Relaxed structures: Pm-3m CsCl(110) on F-43m BeS(100)

6 cells of CsCl(110) on 12 of BeS(100), with [1-12] along [001]; the film is strained by +2.9% and −2.9% in the plane and −0.1% along its normal. The learned potential PET-MAD placed the film on the substrate, for up to three pairs of terminations. DFT then relaxed up to 6 Å on each side of the interface, with the rest of the substrate held and the rest of the film rigid, and the same atoms of each slab alone.

The interface (96 Be, 42 Cl, 42 Cs and 96 S atoms), relaxed in r2SCAN+rVV10:
276
Lattice="6.8798 6.8798 0 -10.3196 10.3196 0 0 0 51.2" pbc="T T F"
Be 0 0.002 6.73
Be -3.439 3.442 6.73
Be 3.44 3.442 6.73
Be -6.879 6.881 6.73
Be 0 6.881 6.73
Be -3.439 10.321 6.73
S -0.003 1.859 6.894
S 0 5.022 6.895
S -3.442 5.299 6.894
S 3.437 5.299 6.894
S -3.439 8.462 6.895
S 3.44 8.462 6.895
S -6.882 8.739 6.894
S -0.003 8.739 6.894
S -6.879 11.902 6.895
S 0 11.902 6.895
S -3.442 12.179 6.894
S -3.439 15.342 6.895
Be 1.719 1.719 8.146
Be -1.721 5.159 8.146
Be 1.721 5.157 8.148
Be 5.159 5.159 8.146
Be -5.161 8.598 8.146
Be -1.719 8.596 8.148
Be 1.719 8.598 8.146
Be 5.161 8.596 8.148
Be -5.159 12.036 8.148
Be -1.721 12.038 8.146
Be 1.721 12.036 8.148
Be -1.719 15.476 8.148
S -1.726 3.438 9.371
S 1.726 3.439 9.372
S -5.165 6.878 9.371
S -1.714 6.878 9.372
S 1.714 6.878 9.371
S 5.165 6.879 9.372
S -8.605 10.318 9.371
S -5.154 10.318 9.372
S -1.726 10.318 9.371
S 1.726 10.318 9.372
S -5.165 13.758 9.371
S -1.714 13.758 9.372
Be 0 0 10.589
Be -3.44 3.44 10.589
Be 0.001 3.44 10.581
Be 3.44 3.44 10.589
Be -6.88 6.88 10.589
Be -3.439 6.88 10.581
Be 0 6.88 10.589
Be 3.44 6.88 10.581
Be -6.879 10.32 10.581
Be -3.44 10.319 10.589
Be 0.001 10.32 10.581
Be -3.439 13.76 10.581
S 0 1.72 11.784
S -3.44 5.16 11.784
S 0 5.16 11.784
S 3.44 5.16 11.784
S -6.88 8.6 11.784
S -3.44 8.6 11.784
S 0 8.6 11.784
S 3.44 8.6 11.784
S -6.88 12.04 11.784
S -3.44 12.04 11.784
S 0 12.04 11.784
S -3.44 15.479 11.784
Be -1.72 1.72 13.001
Be 1.72 1.72 13.001
Be -5.16 5.16 13.001
Be -1.72 5.16 13.001
Be 1.72 5.16 13.001
Be 5.16 5.16 13.001
Be -8.6 8.6 13.001
Be -5.16 8.6 13.001
Be -1.72 8.6 13.001
Be 1.72 8.6 13.001
Be -5.16 12.04 13.001
Be -1.72 12.04 13.001
S -1.72 3.44 14.217
S 1.72 3.44 14.217
S -5.16 6.88 14.217
S -1.72 6.88 14.217
S 1.72 6.88 14.217
S 5.16 6.88 14.217
S -8.6 10.32 14.217
S -5.16 10.32 14.217
S -1.72 10.32 14.217
S 1.72 10.32 14.217
S -5.16 13.76 14.217
S -1.72 13.759 14.217
Be 0 0 15.433
Be -3.44 3.44 15.433
Be 0 3.44 15.433
Be 3.44 3.44 15.433
Be -6.88 6.88 15.433
Be -3.44 6.88 15.433
Be 0 6.88 15.433
Be 3.44 6.88 15.433
Be -6.88 10.32 15.433
Be -3.44 10.32 15.433
Be 0 10.32 15.433
Be -3.44 13.759 15.433
S 0 1.72 16.649
S -3.44 5.16 16.649
S 0 5.16 16.649
S 3.44 5.16 16.649
S -6.88 8.6 16.649
S -3.44 8.6 16.649
S 0 8.6 16.649
S 3.44 8.6 16.649
S -6.88 12.04 16.649
S -3.44 12.04 16.649
S 0 12.04 16.649
S -3.44 15.479 16.649
Be -1.72 1.72 17.865
Be 1.72 1.72 17.865
Be -5.16 5.16 17.865
Be -1.72 5.16 17.865
Be 1.72 5.16 17.865
Be 5.16 5.16 17.865
Be -8.6 8.6 17.865
Be -5.16 8.6 17.865
Be -1.72 8.6 17.865
Be 1.72 8.6 17.865
Be -5.16 12.04 17.865
Be -1.72 12.04 17.865
S -1.72 3.44 19.081
S 1.72 3.44 19.081
S -5.16 6.88 19.081
S -1.72 6.88 19.081
S 1.72 6.88 19.081
S 5.16 6.88 19.081
S -8.6 10.32 19.081
S -5.16 10.32 19.081
S -1.72 10.32 19.081
S 1.72 10.32 19.081
S -5.16 13.76 19.081
S -1.72 13.759 19.081
Be 0 0.002 20.282
Be 0.008 3.438 20.273
Be 3.439 3.45 20.297
Be -3.452 6.877 20.278
Be 0.01 6.907 20.299
Be 3.429 6.903 20.311
Be -6.877 10.32 20.288
Be -3.442 10.317 20.282
Be 0.014 10.297 20.312
Be 3.427 10.291 20.307
Be 0.004 13.749 20.303
Be -3.439 13.764 20.261
S -0.009 1.742 21.543
S 0.024 5.132 21.53
S -3.472 5.185 21.549
S 3.446 5.181 21.47
S -6.875 8.607 21.461
S -3.45 8.573 21.538
S 0.039 8.583 21.523
S 3.395 8.613 21.534
S -6.875 12.034 21.452
S 0.004 12.018 21.479
S -3.453 12.066 21.514
S -3.415 15.461 21.536
Be -1.657 12.012 22.742
Be -1.715 5.165 22.786
Be 1.818 5.171 22.785
Be 5.098 5.197 22.753
Be -8.461 8.622 22.803
Be -5.284 8.648 22.792
Be -1.625 8.602 22.769
Be 5.037 8.594 22.807
Be -8.493 11.989 22.759
Be -5.249 12.038 22.763
Be 1.608 12.017 22.828
Be 1.713 8.581 22.866
Be -3.425 13.789 23.127
Be 0.018 3.369 23.171
Be -3.459 6.933 23.185
S 1.82 3.405 23.909
S 5.247 6.886 23.947
S -1.848 10.31 23.909
S -1.649 13.742 23.92
S -5.203 13.78 23.924
S -1.75 3.455 23.971
S -5.242 6.91 23.966
S -1.682 6.881 23.959
S -8.592 10.32 23.981
S -5.151 10.352 23.962
S 1.737 6.825 24.069
S 1.669 10.323 24.088
Be 3.551 6.488 24.864
Be -0.163 10.518 24.892
Be -6.867 10.653 24.927
Cl -6.778 11.663 26.637
Cl 3.767 5.669 26.673
Cl -0.472 10.941 26.818
Cs 0.552 4.38 26.864
Cs -4.178 5.318 26.899
Cs -3.897 9.176 26.889
Cs -3.337 13.282 26.855
Cs -10.096 10.514 27.013
Cl -7.204 8.054 27.194
Cs 1.618 8.295 27.29
Cl -2.171 2.615 27.449
Cl -1.412 6.978 27.522
Cl -3.777 11.394 29.793
Cl 0.837 2.179 29.936
Cs -6.955 9.935 29.924
Cs -0.566 12.881 29.918
Cs -6.429 13.938 29.877
Cl -3.327 15.372 29.897
Cl 1.442 6.166 30.024
Cl -4.348 7.398 30.026
Cs -1.779 4.794 30.087
Cs 4.532 7.642 30.129
Cs -1.25 8.891 30.136
Cl 1.895 10.306 30.051
Cl -2.073 2.798 32.88
Cs 1.081 4.231 32.88
Cs -4.652 5.378 32.88
Cl 4.234 5.664 32.88
Cl -1.499 6.811 32.88
Cl -7.232 7.958 32.88
Cs 1.654 8.244 32.88
Cs -4.079 9.391 32.88
Cs -9.812 10.537 32.88
Cl -0.926 10.824 32.88
Cl -6.659 11.971 32.88
Cs -3.506 13.404 32.88
Cl 0.794 2.224 35.772
Cs -1.786 4.804 35.772
Cl 1.367 6.238 35.772
Cl -4.366 7.384 35.772
Cs 4.521 7.671 35.772
Cs -1.213 8.818 35.772
Cs -6.946 9.964 35.772
Cl 1.941 10.251 35.772
Cl -3.793 11.397 35.772
Cs -0.639 12.831 35.772
Cs -6.372 13.977 35.772
Cl -3.219 15.411 35.772
Cl -2.073 2.798 38.663
Cs 1.081 4.231 38.663
Cs -4.652 5.378 38.663
Cl 4.234 5.664 38.663
Cl -1.499 6.811 38.663
Cl -7.232 7.958 38.663
Cs 1.654 8.244 38.663
Cs -4.079 9.391 38.663
Cs -9.812 10.537 38.663
Cl -0.926 10.824 38.663
Cl -6.659 11.971 38.663
Cs -3.506 13.404 38.663
Cl 0.794 2.224 41.587
Cs -1.779 4.808 41.569
Cl 1.367 6.237 41.587
Cl -4.366 7.384 41.587
Cs 4.527 7.675 41.569
Cs -1.206 8.821 41.569
Cs -6.939 9.968 41.569
Cl 1.94 10.25 41.587
Cl -3.793 11.397 41.587
Cs -0.633 12.834 41.569
Cs -6.366 13.981 41.569
Cl -3.219 15.41 41.587
Cl -2.082 2.798 44.434
Cl 4.225 5.665 44.434
Cl -1.508 6.811 44.434
Cl -7.242 7.958 44.434
Cl -0.935 10.825 44.434
Cl -6.668 11.971 44.434
Cs 1.076 4.231 44.453
Cs -4.657 5.377 44.453
Cs 1.649 8.244 44.453
Cs -4.084 9.391 44.453
Cs -9.817 10.537 44.453
Cs -3.511 13.404 44.453

The strained slab of Pm-3m CsCl(110) alone (42 Cl and 42 Cs atoms), relaxed in r2SCAN+rVV10:
84
Lattice="6.8798 6.8798 0 -10.3196 10.3196 0 0 0 30.72" pbc="T T F"
Cl -2.076 2.79 6.69
Cs 1.076 4.236 6.682
Cs -4.663 5.378 6.681
Cl 4.229 5.667 6.695
Cl -1.506 6.805 6.697
Cl -7.239 7.953 6.693
Cs 1.652 8.242 6.671
Cs -4.092 9.392 6.674
Cs -9.811 10.538 6.678
Cl -0.943 10.824 6.691
Cl -6.674 11.97 6.69
Cs -3.52 13.42 6.689
Cl 0.795 2.217 9.55
Cl 1.369 6.231 9.547
Cl -4.371 7.378 9.547
Cl 1.937 10.245 9.549
Cl -3.798 11.388 9.549
Cs -1.78 4.789 9.569
Cs 4.521 7.666 9.565
Cs -1.214 8.811 9.556
Cs -6.941 9.948 9.565
Cs -0.641 12.818 9.554
Cs -6.365 13.963 9.558
Cl -3.216 15.406 9.551
Cl -2.061 2.791 12.477
Cs 1.092 4.224 12.477
Cs -4.641 5.371 12.477
Cl 4.245 5.658 12.477
Cl -1.488 6.804 12.477
Cl -7.221 7.951 12.477
Cs 1.665 8.238 12.477
Cs -4.068 9.384 12.477
Cs -9.801 10.531 12.477
Cl -0.915 10.818 12.477
Cl -6.648 11.964 12.477
Cs -3.495 13.397 12.477
Cl 0.805 2.218 15.368
Cs -1.775 4.798 15.368
Cl 1.378 6.231 15.368
Cl -4.355 7.378 15.368
Cs 4.532 7.664 15.368
Cs -1.202 8.811 15.368
Cs -6.935 9.957 15.368
Cl 1.952 10.244 15.368
Cl -3.781 11.391 15.368
Cs -0.628 12.824 15.368
Cs -6.361 13.971 15.368
Cl -3.208 15.404 15.368
Cl -2.061 2.791 18.259
Cs 1.092 4.224 18.259
Cs -4.641 5.371 18.259
Cl 4.245 5.658 18.259
Cl -1.488 6.804 18.259
Cl -7.221 7.951 18.259
Cs 1.665 8.238 18.259
Cs -4.068 9.384 18.259
Cs -9.801 10.531 18.259
Cl -0.915 10.818 18.259
Cl -6.648 11.964 18.259
Cs -3.495 13.397 18.259
Cl 0.805 2.217 21.184
Cs -1.768 4.801 21.165
Cl 1.378 6.231 21.184
Cl -4.355 7.377 21.184
Cs 4.538 7.668 21.165
Cs -1.195 8.815 21.165
Cs -6.928 9.961 21.165
Cl 1.951 10.244 21.184
Cl -3.782 11.39 21.184
Cs -0.622 12.828 21.165
Cs -6.355 13.974 21.165
Cl -3.208 15.404 21.184
Cl -2.071 2.792 24.031
Cs 1.087 4.224 24.049
Cs -4.646 5.371 24.049
Cl 4.236 5.658 24.031
Cl -1.497 6.805 24.031
Cl -7.23 7.951 24.031
Cs 1.66 8.237 24.049
Cs -4.073 9.384 24.049
Cs -9.806 10.531 24.049
Cl -0.924 10.818 24.031
Cl -6.657 11.964 24.031
Cs -3.5 13.397 24.049

The interface (96 Be, 42 Cl, 42 Cs and 96 S atoms), relaxed in r2SCAN+rVV10:
276
Lattice="6.8798 6.8798 0 -10.3196 10.3196 0 0 0 53.76" pbc="T T F"
S -0.003 5.164 6.768
S -3.443 8.604 6.768
S 3.437 8.604 6.768
S -6.882 12.043 6.768
S -0.003 12.043 6.768
S -3.443 15.483 6.768
Be -1.294 5.158 8.192
Be 1.286 5.158 8.194
Be -4.734 8.598 8.192
Be -2.154 8.598 8.194
Be 2.146 8.598 8.192
Be 4.726 8.598 8.194
Be -8.174 12.038 8.192
Be -5.594 12.038 8.194
Be -1.294 12.038 8.192
Be 1.286 12.038 8.194
Be -4.734 15.478 8.192
Be -2.154 15.477 8.194
S -1.725 3.438 9.286
S 1.72 3.438 9.285
S -5.164 6.878 9.286
S -1.72 6.878 9.285
S 1.715 6.878 9.286
S 5.159 6.878 9.285
S -8.604 10.318 9.286
S -5.16 10.318 9.285
S -1.725 10.318 9.286
S 1.72 10.318 9.285
S -5.164 13.758 9.286
S -1.72 13.758 9.285
Be -0.002 0.022 10.512
Be -0.002 3.416 10.507
Be -3.442 3.462 10.512
Be 3.437 3.462 10.512
Be -6.882 6.902 10.512
Be -3.442 6.855 10.507
Be -0.002 6.902 10.512
Be 3.438 6.855 10.507
Be -6.882 10.295 10.507
Be -3.442 10.341 10.512
Be -0.002 10.295 10.507
Be -3.442 13.735 10.507
S 0 1.721 11.727
S -3.44 5.16 11.727
S 0 5.157 11.704
S 3.44 5.16 11.727
S -6.879 8.6 11.727
S -3.44 8.597 11.704
S 0 8.6 11.727
S 3.44 8.597 11.704
S -6.879 12.036 11.704
S -3.44 12.04 11.727
S 0 12.036 11.704
S -3.44 15.476 11.704
Be -1.72 1.72 12.925
Be 1.72 1.72 12.925
Be -5.16 5.16 12.925
Be -1.72 5.16 12.925
Be 1.72 5.16 12.925
Be 5.16 5.16 12.925
Be -8.6 8.6 12.925
Be -5.16 8.6 12.925
Be -1.72 8.6 12.925
Be 1.72 8.6 12.925
Be -5.16 12.04 12.925
Be -1.72 12.04 12.925
S -1.72 3.44 14.141
S 1.72 3.44 14.141
S -5.16 6.88 14.141
S -1.72 6.88 14.141
S 1.72 6.88 14.141
S 5.16 6.88 14.141
S -8.6 10.32 14.141
S -5.16 10.32 14.141
S -1.72 10.32 14.141
S 1.72 10.32 14.141
S -5.16 13.76 14.141
S -1.72 13.759 14.141
Be 0 0 15.357
Be -3.44 3.44 15.357
Be 0 3.44 15.357
Be 3.44 3.44 15.357
Be -6.88 6.88 15.357
Be -3.44 6.88 15.357
Be 0 6.88 15.357
Be 3.44 6.88 15.357
Be -6.88 10.32 15.357
Be -3.44 10.32 15.357
Be 0 10.32 15.357
Be -3.44 13.759 15.357
S 0 1.72 16.573
S -3.44 5.16 16.573
S 0 5.16 16.573
S 3.44 5.16 16.573
S -6.88 8.6 16.573
S -3.44 8.6 16.573
S 0 8.6 16.573
S 3.44 8.6 16.573
S -6.88 12.04 16.573
S -3.44 12.04 16.573
S 0 12.04 16.573
S -3.44 15.479 16.573
Be -1.72 1.72 17.789
Be 1.72 1.72 17.789
Be -5.16 5.16 17.789
Be -1.72 5.16 17.789
Be 1.72 5.16 17.789
Be 5.16 5.16 17.789
Be -8.6 8.6 17.789
Be -5.16 8.6 17.789
Be -1.72 8.6 17.789
Be 1.72 8.6 17.789
Be -5.16 12.04 17.789
Be -1.72 12.04 17.789
S -1.72 3.44 19.005
S 1.72 3.44 19.005
S -5.16 6.88 19.005
S -1.72 6.88 19.005
S 1.72 6.88 19.005
S 5.16 6.88 19.005
S -8.6 10.32 19.005
S -5.16 10.32 19.005
S -1.72 10.32 19.005
S 1.72 10.32 19.005
S -5.16 13.76 19.005
S -1.72 13.759 19.005
Be 0 0 20.222
Be -3.44 3.44 20.222
Be 0 3.44 20.222
Be 3.44 3.44 20.222
Be -6.88 6.88 20.222
Be -3.44 6.88 20.222
Be 0 6.88 20.222
Be 3.44 6.88 20.222
Be -6.88 10.32 20.222
Be -3.44 10.32 20.222
Be 0 10.32 20.222
Be -3.44 13.759 20.222
S -0.002 1.717 21.444
S -3.439 5.159 21.439
S 0.004 5.162 21.426
S 3.442 5.165 21.446
S -6.879 8.602 21.445
S -3.439 8.6 21.426
S 0.001 8.597 21.446
S 3.438 8.597 21.431
S -6.883 12.039 21.424
S -3.44 12.04 21.436
S 0.001 12.039 21.422
S -3.438 15.483 21.429
Be -1.696 5.162 22.639
Be -5.135 8.598 22.646
Be -1.743 8.601 22.647
Be -8.58 12.038 22.646
Be -5.181 12.038 22.636
Be -1.698 12.044 22.637
Be 1.698 12.034 22.64
Be 1.7 5.166 22.65
Be 1.741 8.591 22.656
Be 5.136 8.594 22.651
Be -5.134 15.487 22.651
Be -1.741 15.488 22.65
S -1.722 3.443 23.862
S 1.722 3.442 23.866
S -5.153 6.87 23.866
S -1.72 6.877 23.873
S 1.722 6.875 23.906
S 5.163 6.882 23.9
S -8.602 10.328 23.892
S -5.158 10.324 23.87
S -1.728 10.331 23.865
S 1.713 10.315 23.874
S -5.153 13.755 23.858
S -1.715 13.763 23.866
Be 0.002 0.444 25.021
Be -0.003 3.046 24.977
Be 3.451 3.834 24.973
Be -3.441 3.869 24.975
Be -3.436 6.434 24.987
Be 3.447 6.437 25.022
Be -6.87 7.275 24.976
Be -0.014 7.282 25.009
Be -6.871 9.923 24.993
Be -0.017 9.927 24.985
Be -3.444 10.764 24.988
Be -3.436 13.333 24.974
S 0.009 1.769 26.413
S -3.449 5.144 26.402
S 3.473 5.109 26.41
S -6.841 8.591 26.375
S -0.076 8.616 26.391
S -3.431 12.056 26.4
Cl -0.552 6.054 29.52
Cs -3.126 8.637 29.522
Cl -5.749 11.215 29.549
Cs -1.994 2.924 29.579
Cs 1.999 3.466 29.552
Cl 3.442 6.679 29.626
Cl -9.738 10.597 29.638
Cl -1.688 11.772 29.634
Cs -4.316 14.364 29.556
Cl -4.593 5.514 29.697
Cs 0.894 9.235 29.729
Cs -7.17 8.042 29.785
Cl 0.011 3.195 32.431
Cs -3.732 11.502 32.442
Cl -6.309 14.085 32.424
Cs -2.557 5.78 32.462
Cs 1.444 6.332 32.455
Cs 5.452 6.918 32.468
Cl -5.125 8.359 32.484
Cl -1.152 8.92 32.46
Cl 2.898 9.502 32.491
Cs -7.739 10.95 32.467
Cs 0.29 12.074 32.515
Cl -2.32 14.654 32.496
Cs -1.999 2.907 35.36
Cs 2.014 3.48 35.36
Cl -4.579 5.487 35.36
Cl -0.566 6.06 35.36
Cl 3.447 6.633 35.36
Cs -7.159 8.066 35.36
Cs -3.146 8.64 35.36
Cs 0.867 9.213 35.36
Cl -9.739 10.646 35.36
Cl -5.726 11.22 35.36
Cl -1.713 11.793 35.36
Cs -4.293 14.373 35.36
Cl 0.007 3.193 38.251
Cs -2.573 5.773 38.251
Cs 1.441 6.346 38.251
Cs 5.454 6.92 38.251
Cl -5.152 8.353 38.251
Cl -1.139 8.926 38.251
Cl 2.874 9.5 38.251
Cs -7.732 10.933 38.251
Cs -3.719 11.506 38.251
Cs 0.294 12.08 38.251
Cl -6.299 14.086 38.251
Cl -2.286 14.659 38.251
Cs -1.999 2.907 41.142
Cs 2.014 3.48 41.142
Cl -4.579 5.487 41.142
Cl -0.566 6.06 41.142
Cl 3.447 6.633 41.142
Cs -7.159 8.066 41.142
Cs -3.146 8.64 41.142
Cs 0.867 9.213 41.142
Cl -9.739 10.646 41.142
Cl -5.726 11.22 41.142
Cl -1.713 11.793 41.142
Cs -4.293 14.373 41.142
Cs -2.569 5.78 44.048
Cs 1.444 6.353 44.048
Cs 5.457 6.926 44.048
Cs -7.729 10.939 44.048
Cs -3.716 11.513 44.048
Cs 0.298 12.086 44.048
Cl 0.007 3.193 44.067
Cl -5.153 8.353 44.067
Cl -1.14 8.926 44.067
Cl 2.874 9.499 44.067
Cl -6.299 14.086 44.067
Cl -2.286 14.659 44.067
Cs -1.999 2.902 46.932
Cs 2.014 3.475 46.932
Cl -4.579 5.477 46.914
Cl -0.566 6.051 46.914
Cl 3.448 6.624 46.914
Cs -7.159 8.062 46.932
Cs -3.146 8.635 46.932
Cs 0.867 9.208 46.932
Cl -9.739 10.637 46.914
Cl -5.725 11.21 46.914
Cl -1.712 11.784 46.914
Cs -4.293 14.368 46.932
